Relaxed surfaces of PdO2 (C2/m)

Miller indices refer to the conventional cell with roughly a = 46.2 Å, b = 3.1 Å, c = 4.2 Å, beta = 90.0°. A slab's termination, or an adsorbate's site, needn't be the most stable one. Unless it was free, the lattice is the bulk crystal's, which may come from another functional.

A (100) slab (18 O and 9 Pd atoms), relaxed in r2SCAN+rVV10 with the first 15 atoms held:
27
Lattice="3.0519 0 0 0 4.2255 0 0 0 36.5667" pbc="T T F"
O 0 1.053 12.412
Pd 1.526 0.101 13.309
O 0 3.376 14.208
O 1.526 1.138 15.029
Pd 0 0.19 15.936
O 1.526 3.327 16.59
O 0 1.214 17.63
Pd 1.526 2.302 18.284
O 0 3.249 19.193
O 1.526 1.26 20.008
Pd 0 2.207 20.91
O 1.526 3.156 21.811
O 0 1.186 22.644
Pd 1.526 2.135 23.546
O 0 3.083 24.447
O 0 0.88 7.124
Pd 1.526 0.078 8.01
O 0 3.307 8.914
O 1.526 1.008 9.757
Pd 0 0.056 10.658
O 1.526 3.326 11.548
O 1.526 1.104 25.271
Pd 0 2.049 26.186
O 1.526 3.145 26.826
O 0 1.052 27.88
Pd 1.526 4.16 28.522
O 0 3.378 29.444

A (001) slab (54 O and 27 Pd atoms), relaxed in r2SCAN+rVV10 with the first 36 atoms held:
81
Lattice="3.0519 0 0 -1.526 23.1068 0 0 0 27.0117" pbc="T T F"
O 1.526 9.327 11.249
O 0 6.948 11.292
O 0 11.963 11.325
O 0 1.73 11.448
O 1.526 4.347 11.365
O 1.526 14.581 11.421
O 0 17.183 11.501
O 0 22.206 11.495
O 1.526 19.565 11.552
Pd 0 5.253 12.315
Pd 1.526 2.626 12.401
Pd 0 20.463 12.504
Pd 1.526 23.098 12.452
Pd 1.526 17.836 12.59
O 1.526 0.884 13.41
O 0 3.525 13.352
O 1.526 5.906 13.404
O 0 8.509 13.484
O 0 18.743 13.539
O 1.526 21.36 13.457
O 1.526 11.127 13.58
O 1.526 16.142 13.612
O 0 13.763 13.656
Pd 1.526 7.599 14.43
Pd 0 10.225 14.528
Pd 1.526 12.861 14.602
Pd 0 15.487 14.7
O 0 6.944 15.518
O 1.526 9.323 15.475
O 1.526 4.343 15.591
O 0 11.959 15.55
O 1.526 14.576 15.646
O 0 1.726 15.673
O 0 17.179 15.727
O 0 22.201 15.72
O 1.526 19.561 15.778
O 0 1.642 7.304
O 1.526 4.225 7.294
O 0 17.028 7.34
O 1.526 19.5 7.289
O 0 22.138 7.276
Pd 0 5.161 8.223
Pd 1.526 2.488 8.286
Pd 1.526 17.756 8.303
Pd 0 20.366 8.26
Pd 1.526 22.981 8.266
O 1.526 6.225 8.829
O 0 8.521 9.25
O 1.526 21.243 9.236
O 1.526 0.737 9.255
O 0 3.361 9.254
O 0 18.665 9.27
O 1.526 11.131 9.353
O 0 13.758 9.428
O 1.526 16.074 9.356
Pd 1.526 7.616 10.21
Pd 0 10.239 10.305
Pd 1.526 12.87 10.379
Pd 0 15.483 10.464
Pd 1.526 2.625 16.624
Pd 0 5.238 16.552
Pd 0 20.468 16.726
Pd 1.526 23.1 16.675
Pd 1.526 17.844 16.81
O 1.526 0.877 17.636
O 0 3.509 17.579
O 1.526 5.82 17.665
O 1.526 21.358 17.683
O 0 8.406 17.751
O 1.526 10.976 17.779
O 0 13.594 17.777
O 0 18.747 17.773
O 1.526 16.448 18.185
Pd 1.526 7.496 18.719
Pd 1.526 12.721 18.749
Pd 0 10.104 18.76
Pd 0 15.39 18.801
O 0 6.77 19.685
O 1.526 9.242 19.734
O 0 11.885 19.734
O 1.526 14.464 19.737

A (100) slab (18 O and 9 Pd atoms), relaxed in r2SCAN+rVV10:
27
Lattice="3.0519 0 0 0 4.2255 0 0 0 36.5532" pbc="T T F"
O 0 1.243 7.119
Pd 1.526 2.04 8.013
O 0 3.03 8.923
O 1.526 1.071 9.746
Pd 0 2.028 10.654
O 1.526 3.125 11.301
O 0 0.996 12.364
Pd 1.526 4.132 13.014
O 0 3.177 13.916
O 1.526 0.933 14.743
Pd 0 4.206 15.64
O 1.526 3.25 16.534
O 0 0.984 17.387
Pd 1.526 0.023 18.277
O 0 3.288 19.166
O 1.526 1.022 20.019
Pd 0 0.067 20.913
O 1.526 3.339 21.81
O 0 1.095 22.637
Pd 1.526 0.14 23.54
O 0 3.276 24.189
O 1.526 1.147 25.252
Pd 0 2.244 25.899
O 1.526 3.201 26.807
O 0 1.242 27.631
Pd 1.526 2.232 28.54
O 0 3.03 29.434

A (11 1 0) slab (90 O and 45 Pd atoms), relaxed in r2SCAN+rVV10 with the first 53 atoms held:
135
Lattice="4.2255 0 0 0.0234 28.5602 0 0 0 27.8742" pbc="T T F"
O 1.03 8.441 11.652
Pd 2.184 18.904 11.708
O 3.158 0.822 11.775
O 1.115 11.455 11.955
Pd 2.112 21.933 12.022
O 3.243 3.836 12.078
O 1.19 14.457 12.249
Pd 2.017 24.955 12.331
O 3.292 6.862 12.39
O 1.236 17.278 12.413
Pd 4.129 27.751 12.476
O 3.353 9.895 12.708
O 1.163 20.308 12.727
Pd 4.195 2.213 12.786
O 3.304 12.719 12.873
O 1.07 23.322 13.031
Pd 0.023 5.242 13.1
O 3.226 15.721 13.168
O 0.992 26.325 13.327
Pd 0.077 8.271 13.414
O 0.92 0.589 13.492
O 3.133 18.736 13.472
Pd 0.166 11.293 13.723
O 0.98 3.622 13.809
O 3.06 21.766 13.787
Pd 2.279 14.089 13.868
O 3.105 24.587 13.95
O 1.03 6.648 14.121
Pd 2.184 17.11 14.177
O 3.181 27.589 14.244
O 1.115 9.662 14.424
O 3.243 2.042 14.548
Pd 2.112 20.14 14.492
O 1.19 12.663 14.718
Pd 2.017 23.161 14.8
O 3.292 5.068 14.859
O 1.236 15.484 14.882
Pd 4.129 25.958 14.946
O 3.353 8.101 15.177
O 1.163 18.514 15.197
Pd 4.195 0.419 15.255
O 3.304 10.925 15.342
O 1.07 21.529 15.501
Pd 0.023 3.448 15.569
O 3.226 13.928 15.637
O 0.992 24.531 15.796
Pd 0.077 6.477 15.883
O 3.133 16.943 15.941
O 0.943 27.355 15.961
Pd 0.166 9.499 16.192
O 0.98 1.828 16.278
Pd 2.279 12.295 16.337
O 3.06 19.972 16.256
O 3.412 7.477 7.123
O 3.437 10.495 7.423
O 3.486 13.522 7.739
Pd 4.207 5.896 7.909
O 3.492 16.426 7.928
Pd 4.225 8.916 8.151
O 3.221 19.331 8.229
O 0.809 4.292 8.526
Pd 0.032 11.925 8.472
O 3.056 22.347 8.514
Pd 0.147 14.936 8.764
O 2.948 25.359 8.831
O 0.986 7.283 8.888
Pd 2.456 17.711 8.917
O 2.947 28.251 9.027
O 1.027 10.301 9.197
Pd 2.299 20.725 9.229
O 3.13 2.561 9.352
O 1.109 13.285 9.496
Pd 2.184 23.746 9.547
O 3.2 5.64 9.62
O 1.277 16.275 9.731
O 3.298 8.683 9.899
O 1.311 19.078 9.907
Pd 2.059 26.762 9.859
Pd 3.965 0.982 10.002
O 3.364 11.702 10.23
O 1.207 22.1 10.242
Pd 4.147 3.974 10.256
O 3.311 14.52 10.393
Pd 0.012 7.044 10.639
O 1.091 25.113 10.567
O 3.248 17.516 10.729
O 0.931 28.105 10.825
Pd 0.081 10.078 10.945
O 0.876 2.385 10.989
O 3.145 20.526 11.008
O 0.952 5.427 11.323
Pd 0.176 13.102 11.253
O 3.061 23.552 11.31
Pd 2.28 15.885 11.387
O 3.118 26.365 11.476
O 3.121 22.787 16.434
O 1.041 4.859 16.585
Pd 2.179 15.314 16.646
O 3.205 25.768 16.727
O 1.136 7.871 16.859
O 3.266 0.253 17.015
Pd 2.092 18.344 16.964
O 1.19 10.871 17.191
O 3.333 3.281 17.342
Pd 2.005 21.37 17.265
O 1.23 13.689 17.355
Pd 4.18 24.183 17.481
O 3.422 6.307 17.679
O 1.13 16.712 17.653
Pd 0.073 27.185 17.718
O 3.389 9.118 17.851
O 1.006 19.737 17.914
Pd 0.102 1.645 18.04
O 3.209 12.12 18.096
O 1.106 22.78 18.311
Pd 0.188 4.664 18.361
O 3.075 15.13 18.428
O 0.923 25.618 18.409
O 0.914 0.041 18.731
Pd 0.338 7.68 18.666
Pd 2.254 10.458 18.814
O 2.92 18.146 18.784
O 2.909 20.901 18.957
O 0.964 3.047 19.068
Pd 2.105 13.47 19.118
O 3.254 23.815 19.163
O 1.104 6.062 19.36
Pd 1.956 16.476 19.442
O 1.38 8.963 19.651
O 1.353 11.858 19.837
Pd 1.736 19.471 19.77
Pd 4.085 22.203 19.795
O 1.215 14.855 20.154
O 1.011 17.835 20.461
O 0.728 20.794 20.719

A (710) slab (72 O and 36 Pd atoms), relaxed in r2SCAN+rVV10 with the first 42 atoms held:
108
Lattice="4.2255 0 0 0.0234 25.4564 0 0 0 26.4096" pbc="T T F"
O 3.082 15.301 11.049
Pd 0.023 22.895 11.198
O 1.167 5.033 11.346
O 3.036 12.502 11.436
Pd 4.195 19.863 11.477
O 1.091 2.032 11.64
O 3.109 9.468 11.715
Pd 4.106 16.838 11.76
O 1.03 24.472 11.927
O 3.202 6.452 12.002
Pd 1.994 14.067 12.16
O 0.98 21.444 12.208
O 3.28 3.449 12.295
Pd 2.088 11.043 12.443
O 0.92 18.406 12.485
O 3.329 0.647 12.681
Pd 2.16 8.01 12.722
O 0.969 15.604 12.871
Pd 2.255 4.986 13.005
O 3.292 23.066 12.958
O 1.046 12.601 13.163
O 3.243 20.037 13.239
Pd 0.143 2.215 13.405
O 1.14 9.585 13.45
O 3.158 17.022 13.526
O 1.213 6.552 13.729
Pd 0.077 24.647 13.688
O 3.082 14.02 13.819
Pd 0.023 21.614 13.968
O 1.167 3.752 14.116
O 3.036 11.221 14.206
Pd 4.195 18.582 14.247
O 1.091 0.751 14.41
O 3.109 8.188 14.485
Pd 4.106 15.558 14.53
O 1.03 23.192 14.697
O 3.202 5.171 14.772
Pd 1.994 12.786 14.93
O 0.98 20.163 14.978
O 3.28 2.168 15.065
Pd 2.088 9.762 15.213
O 0.92 17.126 15.255
O 3.583 3.247 7.158
O 3.402 0.192 7.401
O 3.315 22.605 7.674
Pd 0.329 4.783 7.98
O 3.166 19.588 7.993
Pd 0.037 1.754 8.154
O 2.904 16.68 8.278
O 1.407 6.224 8.427
Pd 4.176 24.18 8.414
O 2.944 13.8 8.668
Pd 4.084 21.156 8.693
O 1.143 3.249 8.926
O 3.061 10.778 8.954
Pd 3.941 18.138 8.988
O 0.992 0.271 9.166
O 3.25 7.787 9.298
Pd 2.028 15.37 9.387
O 0.935 22.716 9.423
O 3.281 4.725 9.517
Pd 2.167 12.35 9.671
O 0.854 19.683 9.689
O 3.34 1.906 9.901
Pd 2.272 9.323 9.952
O 0.896 16.889 10.069
Pd 2.292 6.322 10.167
O 3.292 24.34 10.181
O 1.063 13.885 10.404
O 3.231 21.315 10.475
Pd 0.15 3.496 10.657
O 1.174 10.875 10.671
O 3.136 18.307 10.784
Pd 0.058 0.465 10.92
O 1.252 7.835 10.94
Pd 2.16 6.738 15.489
O 3.39 24.822 15.468
O 0.976 14.335 15.646
O 3.327 21.778 15.736
Pd 2.261 3.706 15.754
O 1.024 11.316 15.903
O 3.271 18.748 16.01
Pd 0.178 0.881 16.243
O 1.124 8.311 16.209
O 3.174 15.741 16.284
O 1.217 5.293 16.505
Pd 0.189 23.338 16.458
O 3.007 12.737 16.622
Pd 0.105 20.316 16.744
O 1.165 2.478 16.894
O 2.963 9.946 17.01
Pd 0.038 17.282 17.021
O 1.16 24.875 17.114
O 3.072 6.944 17.258
Pd 4.138 14.259 17.304
O 3.25 3.959 17.487
O 0.989 21.889 17.454
Pd 1.822 11.489 17.703
O 0.892 18.869 17.755
O 3.518 0.978 17.981
Pd 1.971 8.472 17.996
O 0.818 15.834 18.028
Pd 2.128 5.444 18.258
Pd 2.44 2.418 18.432
O 0.787 12.948 18.413
O 1.048 10.038 18.7
O 1.24 6.994 19.008
O 1.463 3.948 19.254

A (710) slab (72 O and 36 Pd atoms), relaxed in r2SCAN+rVV10 with the first 42 atoms held:
108
Lattice="4.2255 0 0 0.0234 25.4564 0 0 0 26.4096" pbc="T T F"
O 3.082 15.301 11.049
Pd 0.023 22.895 11.198
O 1.167 5.033 11.346
O 3.036 12.502 11.436
Pd 4.195 19.863 11.477
O 1.091 2.032 11.64
O 3.109 9.468 11.715
Pd 4.106 16.838 11.76
O 1.03 24.472 11.927
O 3.202 6.452 12.002
Pd 1.994 14.067 12.16
O 0.98 21.444 12.208
O 3.28 3.449 12.295
Pd 2.088 11.043 12.443
O 0.92 18.406 12.485
O 3.329 0.647 12.681
Pd 2.16 8.01 12.722
O 0.969 15.604 12.871
Pd 2.255 4.986 13.005
O 3.292 23.066 12.958
O 1.046 12.601 13.163
O 3.243 20.037 13.239
Pd 0.143 2.215 13.405
O 1.14 9.585 13.45
O 3.158 17.022 13.526
O 1.213 6.552 13.729
Pd 0.077 24.647 13.688
O 3.082 14.02 13.819
Pd 0.023 21.614 13.968
O 1.167 3.752 14.116
O 3.036 11.221 14.206
Pd 4.195 18.582 14.247
O 1.091 0.751 14.41
O 3.109 8.188 14.485
Pd 4.106 15.558 14.53
O 1.03 23.192 14.697
O 3.202 5.171 14.772
Pd 1.994 12.786 14.93
O 0.98 20.163 14.978
O 3.28 2.168 15.065
Pd 2.088 9.762 15.213
O 0.92 17.126 15.255
O 3.658 3.239 7.123
O 3.423 0.193 7.399
O 3.322 22.607 7.675
Pd 0.336 4.781 7.939
O 3.17 19.589 7.988
Pd 0.072 1.75 8.155
O 2.897 16.683 8.268
O 1.381 6.231 8.436
Pd 4.189 24.179 8.415
O 2.933 13.797 8.658
Pd 4.085 21.154 8.693
O 1.169 3.245 8.948
O 3.056 10.776 8.954
Pd 3.939 18.133 8.983
O 1.004 0.267 9.171
O 3.239 7.783 9.299
Pd 2.027 15.37 9.377
O 0.939 22.71 9.425
O 3.304 4.743 9.522
Pd 2.166 12.346 9.671
O 0.851 19.678 9.687
O 3.351 1.909 9.892
Pd 2.267 9.317 9.953
O 0.884 16.878 10.06
Pd 2.284 6.314 10.169
O 3.296 24.34 10.178
O 1.067 13.886 10.401
O 3.23 21.315 10.474
Pd 0.155 3.5 10.655
O 1.173 10.876 10.671
O 3.136 18.307 10.787
Pd 0.06 0.467 10.921
O 1.247 7.837 10.943
Pd 2.162 6.736 15.489
O 3.386 24.82 15.465
O 0.974 14.331 15.643
O 3.326 21.777 15.735
Pd 2.265 3.703 15.756
O 1.023 11.317 15.901
O 3.273 18.748 16.012
Pd 0.171 0.889 16.241
O 1.127 8.311 16.213
O 3.178 15.738 16.287
O 1.226 5.291 16.513
Pd 0.183 23.344 16.457
O 2.995 12.748 16.631
Pd 0.105 20.319 16.743
O 1.186 2.462 16.89
O 2.963 9.953 17.01
Pd 0.038 17.284 17.021
O 1.151 24.878 17.113
O 3.082 6.947 17.253
Pd 4.138 14.257 17.312
O 3.273 3.963 17.467
O 0.985 21.891 17.454
Pd 1.821 11.493 17.709
O 0.892 18.87 17.755
O 3.495 0.972 17.974
Pd 1.981 8.473 17.996
O 0.807 15.836 18.037
Pd 2.159 5.448 18.257
O 0.781 12.944 18.422
Pd 2.446 2.419 18.469
O 1.056 10.035 18.704
O 1.259 6.993 19.011
O 1.528 3.955 19.285
